Relaxed structures from a DFT study of gaseous AlH2(OH2); name: aquadihydridoaluminium

They can include metastable forms and fragments. An ion may have rearranged or come apart. Learned potentials proposed many of the starting structures.

The neutral form of AlH2(OH2) (1 Al, 4 H and 1 O atoms, doublet), relaxed in ωB97X-D3(BJ):
6
pbc="F F F"
Al 0.529 -0.426 -0.987
H -0.273 -1.762 -0.582
H -0.316 0.749 -1.691
O 0.343 0.403 0.904
H -0.151 1.231 0.866
H -0.133 -0.196 1.491

The cation of AlH2(OH2) (1 Al, 4 H and 1 O atoms, charge +1, singlet), relaxed in ωB97X-D3(BJ):
6
pbc="F F F"
Al -0.014 -0.395 -0.904
H 0.038 -1.931 -0.697
H -0.074 0.801 -1.889
O 0.011 0.36 0.823
H 0.006 1.311 1.016
H 0.033 -0.145 1.652

The anion of AlH2(OH2) (1 Al, 4 H and 1 O atoms, charge -1, singlet), relaxed in ωB97X-D3(BJ):
6
pbc="F F F"
Al 0.41 -0.738 -1.834
H -0.139 -1.447 -0.383
H 0.528 0.817 -1.141
O -0.357 0.618 1.499
H -0.431 -0.29 1.162
H -0.01 1.04 0.696
